Relaxed structures: Pnma Ni3B(011) on F-43m ZnS(110)

1 cell of Ni3B(011) on 2 of ZnS(110), with [100] along [001]; the film is strained by +4.5% and −3.1% in the plane and −0.9% along its normal. The learned potential PET-MAD placed the film on the substrate, for up to three pairs of terminations. DFT then relaxed up to 6 Å on each side of the interface, with the rest of the substrate held and the rest of the film rigid, and the same atoms of each slab alone.

The strained slab of Pnma Ni3B(011) alone (16 B and 48 Ni atoms), relaxed in r2SCAN+rVV10:
64
Lattice="0 5.3705 0 -7.595 0 0 0 0 25.92" pbc="T T F"
Ni -1.466 0.231 6.537
Ni -5.264 3.003 6.536
Ni -6.797 1.065 6.607
Ni -3 2.169 6.609
B -1.75 3.65 6.947
B -5.546 4.954 6.948
Ni -7.325 4.035 7.205
Ni -3.528 4.57 7.205
Ni -4.756 1.122 7.909
Ni -0.958 2.112 7.908
B -2.665 0.896 8.153
B -6.463 2.337 8.152
Ni -5.314 3.949 8.702
Ni -1.517 4.653 8.702
Ni -6.927 0.459 8.967
Ni -3.129 2.774 8.968
Ni -3.653 0.112 9.832
Ni -7.451 3.12 9.832
Ni -1.494 1.249 10.107
Ni -5.293 1.983 10.108
B -4.124 3.596 10.529
B -0.325 5.007 10.528
Ni -1.989 3.903 10.878
Ni -5.787 4.703 10.877
Ni -7.101 1.234 11.482
Ni -3.298 1.996 11.478
B -4.978 0.914 11.827
B -1.182 2.324 11.829
Ni -7.584 3.911 12.212
Ni -3.787 4.69 12.211
Ni -1.615 0.436 12.512
Ni -5.398 2.799 12.511
Ni -5.984 0.11 13.401
Ni -2.201 3.118 13.403
Ni -3.812 1.228 13.702
Ni -0.014 2.003 13.702
B -6.418 3.594 14.085
B -2.617 5.004 14.087
Ni -4.3 3.924 14.435
Ni -0.499 4.686 14.431
Ni -1.817 1.223 15.036
Ni -5.612 2.01 15.035
B -7.281 0.915 15.393
B -3.484 2.321 15.39
Ni -2.307 3.937 15.802
Ni -6.106 4.669 15.8
Ni -3.947 0.437 16.076
Ni -0.149 2.8 16.074
Ni -0.679 0.08 16.94
Ni -4.477 3.155 16.939
Ni -6.096 1.263 17.208
Ni -2.297 1.971 17.207
B -1.146 3.58 17.745
B -4.942 5.026 17.746
Ni -6.654 3.812 17.997
Ni -2.856 4.796 17.997
Ni -4.087 1.355 18.699
Ni -0.288 1.883 18.7
B -2.069 0.967 18.951
B -5.868 2.27 18.951
Ni -4.623 3.756 19.298
Ni -0.824 4.853 19.297
Ni -6.132 0.325 19.366
Ni -2.334 2.913 19.363

The interface (16 B, 48 Ni, 20 S and 20 Zn atoms), relaxed in r2SCAN+rVV10:
104
Lattice="0 5.3705 0 -7.595 0 0 0 0 46.08" pbc="T T F"
S -3.799 4.121 6.699
S -0.002 4.121 6.699
Zn -5.699 3.067 7.265
Zn -1.902 3.067 7.265
Zn -7.593 5.366 8.64
Zn -3.796 5.366 8.64
S -5.695 1.343 8.741
S -1.898 1.343 8.741
Zn -5.695 2.696 10.647
Zn -1.898 2.696 10.647
S -7.594 4.047 10.598
S -3.796 4.047 10.598
Zn -3.798 0 12.518
Zn 0 0 12.518
S -5.696 1.343 12.518
S -1.899 1.343 12.518
Zn -5.696 2.685 14.417
Zn -1.899 2.685 14.417
S -3.798 4.028 14.417
S 0 4.028 14.417
Zn -3.798 0 16.316
Zn 0 0 16.316
S -5.696 1.343 16.316
S -1.899 1.343 16.316
Zn -5.696 2.685 18.214
Zn -1.899 2.685 18.214
S -3.798 4.028 18.214
S 0 4.028 18.214
Zn -3.812 0.01 20.097
Zn -0.016 0.026 20.109
S -5.705 1.327 20.094
S -1.919 1.354 20.119
Zn -5.705 2.603 22.013
Zn -1.925 2.743 21.995
S -7.552 3.992 21.965
S -3.863 4.024 21.975
S -1.645 1.112 23.747
Zn -4.207 5.063 24.006
S -5.693 1.557 24.074
Zn -0.042 4.528 24.194
Ni -1.985 2.993 24.605
Ni -7.578 1.312 25.403
Ni -2.371 0.015 25.479
Ni -4.057 1.988 25.57
B -2.914 3.521 26.223
B -6.651 5.044 26.306
Ni -0.612 3.851 26.374
Ni -4.566 4.631 26.38
Ni -1.965 1.918 26.946
Ni -5.781 1.252 27.031
B -3.682 0.855 27.287
B -7.512 2.239 27.335
Ni -6.256 3.756 27.73
Ni -2.473 4.668 27.762
Ni -0.271 0.363 27.965
Ni -4.042 2.75 27.991
Ni -4.675 0.074 28.91
Ni -0.884 3.044 28.915
Ni -2.488 1.183 29.21
Ni -6.301 1.939 29.242
B -5.087 3.534 29.578
B -1.298 4.95 29.587
Ni -6.775 4.625 29.927
Ni -2.979 3.858 29.951
Ni -0.491 1.173 30.559
Ni -4.293 1.935 30.563
B -5.97 0.845 30.91
B -2.171 2.255 30.908
Ni -0.98 3.849 31.293
Ni -4.777 4.628 31.293
Ni -2.591 0.369 31.591
Ni -6.402 2.733 31.592
Ni -6.989 0.051 32.484
Ni -3.177 3.059 32.482
Ni -4.802 1.166 32.783
Ni -1.004 1.941 32.783
B -7.405 3.535 33.168
B -3.611 4.945 33.166
Ni -5.287 3.853 33.512
Ni -1.493 4.615 33.516
Ni -2.809 1.171 34.137
Ni -6.604 1.921 34.121
B -0.695 0.845 34.491
B -4.476 2.249 34.471
Ni -3.289 3.856 34.844
Ni -7.088 4.633 34.886
Ni -1.119 2.737 35.117
Ni -4.906 0.369 35.19
Ni -5.488 3.043 36.004
Ni -1.728 0.058 36.062
Ni -7.126 1.203 36.331
Ni -3.299 2.021 36.379
B -2.059 3.512 36.746
B -5.948 4.935 36.792
Ni -0.031 3.7 37.035
Ni -3.828 4.483 37.083
Ni -5.038 1.142 37.708
B -3.01 0.716 37.792
Ni -1.393 1.847 37.874
B -6.811 2.127 38.103
Ni -5.606 3.7 38.361
Ni -1.789 4.672 38.378
Ni -7.154 0.198 38.505
Ni -0.104 3.264 39.399

The strained slab of Pnma Ni3B(011) alone (16 B and 48 Ni atoms), relaxed in r2SCAN+rVV10:
64
Lattice="0 5.3705 0 -7.595 0 0 0 0 28" pbc="T T F"
Ni -1.918 2.532 6.636
Ni -2.459 0.242 7.521
Ni -0.241 1.132 7.651
Ni -4.026 2.111 7.665
B -2.811 3.676 7.924
Ni -0.628 3.933 8.166
B -6.616 5.082 8.231
Ni -4.575 4.663 8.316
Ni -5.789 1.311 8.952
Ni -1.996 2.088 8.998
B -3.674 0.875 9.226
B -7.56 2.276 9.29
Ni -6.306 3.767 9.636
Ni -2.489 4.611 9.694
Ni -0.299 0.359 9.97
Ni -4.116 2.773 10.033
Ni -4.702 0.059 10.842
Ni -0.895 3.061 10.916
Ni -2.518 1.162 11.16
Ni -6.315 1.941 11.184
B -5.138 3.544 11.575
B -1.324 4.952 11.56
Ni -3.004 3.875 11.919
Ni -6.793 4.636 11.887
Ni -0.514 1.184 12.521
Ni -4.316 1.945 12.525
B -5.993 0.856 12.872
B -2.194 2.266 12.87
Ni -1.003 3.86 13.254
Ni -4.8 4.639 13.255
Ni -2.614 0.38 13.553
Ni -6.425 2.744 13.554
Ni -7.011 0.062 14.446
Ni -3.2 3.07 14.444
Ni -4.824 1.177 14.745
Ni -1.027 1.952 14.745
B -7.428 3.546 15.13
B -3.634 4.956 15.128
Ni -5.31 3.864 15.474
Ni -1.515 4.626 15.478
Ni -2.832 1.182 16.099
Ni -6.627 1.932 16.083
B -4.499 2.26 16.433
B -0.718 0.856 16.453
Ni -3.311 3.867 16.805
Ni -7.11 4.644 16.848
Ni -1.141 2.748 17.079
Ni -4.928 0.38 17.152
Ni -1.75 0.068 18.023
Ni -5.51 3.054 17.966
Ni -7.149 1.214 18.293
Ni -3.321 2.031 18.341
B -2.082 3.523 18.708
B -5.971 4.946 18.754
Ni -0.054 3.711 18.997
Ni -3.85 4.493 19.045
Ni -5.061 1.153 19.67
B -3.032 0.727 19.754
Ni -1.416 1.858 19.835
B -6.834 2.138 20.065
Ni -5.628 3.711 20.323
Ni -1.812 4.683 20.34
Ni -7.176 0.208 20.467
Ni -0.126 3.275 21.361

The interface (16 B, 48 Ni, 20 S and 20 Zn atoms), relaxed in r2SCAN+rVV10:
104
Lattice="0 5.3705 0 -7.595 0 0 0 0 46.08" pbc="T T F"
S -3.799 4.121 6.802
S -0.002 4.121 6.802
Zn -5.699 3.067 7.367
Zn -1.902 3.067 7.367
Zn -7.593 5.366 8.742
Zn -3.796 5.366 8.742
S -5.695 1.343 8.843
S -1.898 1.343 8.843
Zn -5.695 2.696 10.75
Zn -1.898 2.696 10.75
S -7.594 4.047 10.7
S -3.796 4.047 10.7
Zn -3.798 0 12.62
Zn 0 0 12.62
S -5.696 1.343 12.62
S -1.899 1.343 12.62
Zn -5.696 2.685 14.519
Zn -1.899 2.685 14.519
S -3.798 4.028 14.519
S 0 4.028 14.519
Zn -3.798 0 16.418
Zn 0 0 16.418
S -5.696 1.343 16.418
S -1.899 1.343 16.418
Zn -5.696 2.685 18.317
Zn -1.899 2.685 18.317
S -3.798 4.028 18.317
S 0 4.028 18.317
Zn -3.79 0.01 20.221
S -5.705 1.32 20.198
S -1.88 1.327 20.175
Zn -7.592 5.336 20.254
Zn -1.895 2.74 22.014
Zn -5.684 2.682 22.053
S -3.809 4.012 22.094
S -7.565 4.021 22.197
S -2.003 1.211 23.715
S -5.577 1.334 23.982
Zn -0.002 0.009 24.128
Zn -3.777 5.113 24.166
Ni -5.142 2.825 25.54
Ni -1.255 1.892 25.587
Ni -5.615 0.19 26.055
B -3.955 4.28 26.175
Ni -1.775 4.684 26.173
B -0.135 0.508 26.327
Ni -3.06 2.719 26.892
Ni -6.87 2.127 26.962
B -1.053 3.098 27.232
B -4.815 1.732 27.259
Ni -3.565 0.216 27.548
Ni -7.327 4.55 27.588
Ni -1.343 1.179 27.94
Ni -5.107 3.66 27.85
Ni -5.798 0.9 28.807
Ni -2.008 3.883 28.823
Ni -3.616 2.005 29.123
Ni -7.428 2.793 29.168
B -2.411 0.407 29.489
B -6.191 4.371 29.474
Ni -0.284 0.06 29.843
Ni -4.089 4.71 29.827
Ni -1.613 1.984 30.477
Ni -5.403 2.785 30.462
B -7.082 1.685 30.811
B -3.286 3.095 30.814
Ni -5.891 0.09 31.196
Ni -2.093 4.682 31.197
Ni -3.718 1.207 31.496
Ni -7.502 3.57 31.495
Ni -0.493 0.881 32.386
Ni -4.304 3.889 32.388
Ni -5.915 1.999 32.687
Ni -2.118 2.774 32.687
B -4.721 0.404 33.072
B -0.927 4.365 33.07
Ni -2.603 0.086 33.416
Ni -6.403 4.695 33.42
Ni -3.922 2.005 34.043
Ni -0.12 2.767 34.04
B -1.789 1.686 34.378
B -5.586 3.091 34.376
Ni -0.612 0.083 34.784
Ni -4.408 4.691 34.784
Ni -6.049 1.214 35.064
Ni -2.249 3.562 35.061
Ni -2.777 0.852 35.916
Ni -6.575 3.922 35.916
Ni -0.609 2.04 36.238
Ni -4.405 2.736 36.24
B -7.052 0.43 36.72
B -3.254 4.345 36.718
Ni -4.951 0.189 36.943
Ni -1.153 4.583 36.943
Ni -6.221 2.135 37.709
Ni -2.423 2.639 37.71
B -4.201 1.778 38.043
B -0.404 2.997 38.042
Ni -2.923 0.245 38.301
Ni -6.721 4.529 38.302
Ni -0.64 1.034 38.441
Ni -4.436 3.739 38.443
Ni -5.119 0.614 39.287
Ni -1.321 4.159 39.289

The strained slab of Pnma Ni3B(011) alone (16 B and 48 Ni atoms), relaxed in r2SCAN+rVV10:
64
Lattice="0 5.3705 0 -7.595 0 0 0 0 26.88" pbc="T T F"
Ni -1.327 1.889 6.593
Ni -5.126 2.89 6.594
Ni -5.601 0.104 7.236
B -0.155 0.49 7.167
B -3.952 4.287 7.167
Ni -1.805 4.673 7.237
Ni -6.882 2.076 7.885
Ni -3.085 2.699 7.883
B -4.85 1.71 8.206
B -1.052 3.067 8.206
Ni -3.566 0.207 8.534
Ni -7.362 4.569 8.533
Ni -1.364 1.154 8.911
Ni -5.16 3.622 8.912
Ni -5.81 0.899 9.801
Ni -2.013 3.877 9.801
Ni -3.622 1.995 10.11
Ni -7.423 2.783 10.11
B -2.415 0.406 10.478
B -6.214 4.371 10.477
Ni -0.295 0.066 10.815
Ni -4.092 4.711 10.815
Ni -5.41 2.782 11.446
Ni -1.615 1.994 11.451
B -7.088 1.684 11.79
B -3.292 3.095 11.793
Ni -5.897 0.09 12.175
Ni -2.1 4.682 12.176
Ni -3.725 1.206 12.475
Ni -7.508 3.57 12.474
Ni -0.499 0.88 13.364
Ni -4.311 3.888 13.367
Ni -5.922 1.999 13.666
Ni -2.124 2.773 13.666
B -0.933 4.364 14.049
B -4.728 0.404 14.05
Ni -2.609 0.086 14.395
Ni -6.41 4.695 14.399
Ni -3.929 2.005 15.022
Ni -0.127 2.766 15.019
B -1.796 1.685 15.357
B -5.593 3.091 15.355
Ni -0.619 0.083 15.763
Ni -4.415 4.691 15.763
Ni -6.055 1.214 16.043
Ni -2.256 3.561 16.04
Ni -2.784 0.852 16.895
Ni -6.582 3.922 16.895
Ni -0.616 2.04 17.217
Ni -4.412 2.736 17.219
B -7.058 0.43 17.7
B -3.26 4.344 17.697
Ni -4.957 0.189 17.922
Ni -1.16 4.583 17.922
Ni -6.228 2.135 18.688
Ni -2.43 2.639 18.689
B -4.208 1.778 19.022
B -0.411 2.996 19.021
Ni -2.929 0.245 19.28
Ni -6.727 4.529 19.281
Ni -0.647 1.034 19.419
Ni -4.443 3.739 19.422
Ni -5.126 0.614 20.266
Ni -1.327 4.159 20.268
